Rh4ZnGe2 (P4/mmm)

The starting structure is a guess, made by putting other elements into another crystal's structure, and relaxing or resizing it with learned potentials.

Method
We optimised the atoms and lattice with plane-wave r2SCAN in our DFT code, keeping the symmetry. For comparison we relaxed it with PBEsol (our DFT code) and the machine-learned potential PET-OMat-S.

Computing times, on virtual CPUs of a shared AMD EPYC server
Method | k-points | One run
r2SCAN (our DFT code) | 9×9×7 | 36 s on 1 CPU
r2SCAN (GPAW) | 9×9×7 | not given
PBEsol (our DFT code) | 9×9×7 | 25 s on 1 CPU
r2SCAN+SOC (our DFT code) | 9×9×7 | 44 s on 2 CPUs
HSE06 (our DFT code) | 7×7×6 | 35 s on 4 CPUs
HSE03+SOC (our DFT code) | 7×7×6 | 66 s on 16 CPUs
PET-OMat-S | n/a | under 1 s on 1 CPU
One run is the wall time to compute the 7-atom cell from scratch, at fixed geometry with those k-points, plus any analysis of its bands, orbitals and charges, which differs between methods.

The resistivity is only the part that phonons cause in a perfect, ordered crystal, by the Boltzmann equation with harmonic phonons and no thermal expansion. In tests, half of 74 compounds measured 1.1 to 2 times r2SCAN's value, or 1.2 to 2.1 times PBEsol's, in part from their defects. A quarter measured more, carbides often several times as much, and a few about a third less than was computed. The mean over directions is the inverse of the mean conductivity, and is near a polycrystal's value. The density of states is a broadened average over interpolated bands, and can be 20% or more from the value at the Fermi level itself.

Structure
Tetragonal, P4/mmm (No. 123), with a = 4.143 Å, c = 5.831 Å
Zn 1a (0, 0, 0)
Ge 1b (0, 0, 1/2), 1c (1/2, 1/2, 0)
Rh 4i (0, 1/2, 0.255)

Properties
Property | r2SCAN | PBEsol | PET-OMat-S
Formation energy (eV/atom) | −0.519 | −0.499 | −0.473
Volume per atom (Å³) | 14.30 | 14.13 | 14.72
Resistivity from phonons at 300 K (mean over directions), in μΩ cm | n/a | 5.11 | n/a
Bulk modulus (GPa) | n/a | 211 | 183
Density of states at E_F (states/eV per atom) | 0.31 | 0.32 | n/a

It has no band gap in r2SCAN, and the states at the Fermi level are mainly Rh d. It has none in HSE06 or HSE03+SOC either.

Stability
At 0 K, PBEsol finds no imaginary vibration in a supercell of 126 atoms.